Relaxed surfaces of ZrNbPbTlO6 (R3m)

Miller indices refer to the conventional cell with roughly a = 5.8 Å, c = 14.3 Å. A slab's termination, or an adsorbate's site, needn't be the most stable one. Unless it was free, the lattice is the bulk crystal's, which may come from another functional.

A (11-20) slab (4 Nb, 24 O, 4 Pb, 4 Tl and 4 Zr atoms), relaxed in r2SCAN with the first 16 atoms held:
40
Lattice="5.8454 0 0 -0.0098 8.2701 0 0 0 26.8775" pbc="T T F"
Zr 0.068 0.048 11.976
O 5.669 2.069 11.976
Pb 3.264 2.311 11.976
Nb 0.092 4.204 11.976
O 5.759 6.098 11.976
Tl 2.985 6.252 11.976
O 4.294 4.012 13.35
O 1.343 4.079 13.404
O 1.366 8.147 13.527
O 4.26 8.214 13.473
Nb 3.02 0.069 14.901
O 2.841 1.963 14.901
Tl 0.067 2.117 14.901
Zr 2.986 4.183 14.901
O 2.741 6.204 14.901
Pb 0.336 6.446 14.901
Tl 0.221 2.593 6.672
O 1.576 4.266 7.671
O 4.61 4.161 7.758
O 2.944 6.796 8.434
O 2.968 1.751 8.506
Pb 0.191 5.603 8.712
Zr 3.073 3.752 8.849
Nb 2.921 0.049 9.359
O 1.392 0.026 10.422
O 4.337 0.035 10.542
O 1.285 4.133 10.494
O 4.213 3.992 10.627
O 1.41 4.17 16.335
O 1.285 8.127 16.25
O 4.203 8.268 16.383
O 4.31 4.161 16.456
Nb 5.839 4.184 17.519
Zr 0.145 7.887 18.029
Pb 3.118 1.468 18.165
O 0.026 2.661 18.443
O 0.04 5.886 18.372
O 1.692 0.026 19.119
O 4.504 0.131 19.206
Tl 3.139 6.728 20.206

A (11-23) slab (10 Nb, 60 O, 10 Pb, 10 Tl and 10 Zr atoms), relaxed in r2SCAN with the first 34 atoms held:
100
Lattice="10.133 0 0 -3.3777 11.1923 0 0 0 27.4898" pbc="T T F"
Pb 3.378 4.418 11.556
Pb 1.689 10.014 11.556
Zr 6.755 5.147 12.003
Zr 5.067 10.743 12.003
O 6.653 0.377 12.509
O 0.825 3.206 12.487
O 5.891 3.17 12.546
O 4.964 5.973 12.509
O -0.864 8.802 12.487
O 4.202 8.766 12.546
Tl 1.689 0.57 12.627
Tl 0 6.166 12.627
Nb 5.067 1.615 13.268
Nb 3.378 7.211 13.268
O 2.584 5.255 13.68
O 0.895 10.851 13.68
O 3.417 2.424 13.764
O 7.651 5.162 13.831
O 1.729 8.02 13.764
O 5.962 10.758 13.831
Pb 8.444 2.889 14.049
Pb 6.755 8.485 14.049
Zr 1.689 3.618 14.496
Zr 0 9.214 14.496
O 0.825 1.641 15.04
O 5.891 1.677 14.981
O -0.102 4.444 15.002
O -0.864 7.237 15.04
O 4.202 7.273 14.981
O -1.791 10.04 15.002
Tl 5.067 4.637 15.121
Tl 3.378 10.233 15.121
Nb 0 0.086 15.762
Nb -1.689 5.682 15.762
O 5.719 4.985 7.142
O 4.124 10.514 7.237
Tl 1.381 3.164 7.357
Tl -0.693 9.584 7.357
O 1.894 0.705 7.974
O 4.192 2.69 8.493
Nb 4.75 4.492 8.502
O 2.399 8.233 8.499
Nb 3.017 10.032 8.515
O 1.462 11.065 8.642
O 3.134 5.459 8.697
Pb 9.895 0.283 8.77
O -0.533 2.506 8.911
O -2.433 8.296 8.962
Pb -1.782 6.082 9.058
Zr 3.256 1.113 9.458
Zr 1.697 6.663 9.614
Tl 5.284 7.774 9.834
O 0.661 4.83 9.943
O -0.109 7.519 9.931
Tl 6.911 2.118 9.983
O 5.815 4.754 10.064
O 4.016 10.279 10.112
O -0.858 10.355 10.146
O 1.823 2.282 10.247
Nb 0.034 3.137 10.665
Nb -1.711 8.803 10.716
O 9.346 1.155 11.198
O 7.64 6.745 11.165
O 8.432 3.902 11.278
O 6.729 9.475 11.331
O 4.328 1.077 11.363
O 2.587 6.745 11.355
O 8.532 0.927 16.276
Pb 3.925 0.977 16.344
O 7.751 3.757 16.324
O 6.845 6.513 16.274
Pb 1.902 7.198 16.326
O 0.884 9.285 16.309
O 6.051 9.341 16.308
O 2.488 3.821 16.421
Zr 6.837 2.091 17.162
Zr 5.186 7.658 17.167
O 5.826 0.197 17.408
O -0.672 5.831 17.434
O 0.929 0.277 17.494
O 4.967 2.951 17.53
O 3.371 8.59 17.527
Tl -1.634 8.764 17.701
Tl -0.169 3.089 17.773
O 4.344 5.697 17.768
Nb 3.341 4.103 18.029
Nb 1.937 9.791 18.498
O 7.832 1.918 18.81
O 1.041 8.002 18.837
O 6.191 7.708 18.853
O 0.195 10.664 18.897
O 1.915 5.045 18.991
O 2.798 2.519 19.059
Zr 0.291 6.235 19.125
Zr 2.006 0.71 19.158
Pb 5.325 11.088 19.335
Pb 6.745 5.929 19.944
O 2.919 10.129 19.903
O 0.547 0.464 20.345
O -1.274 6.198 20.279
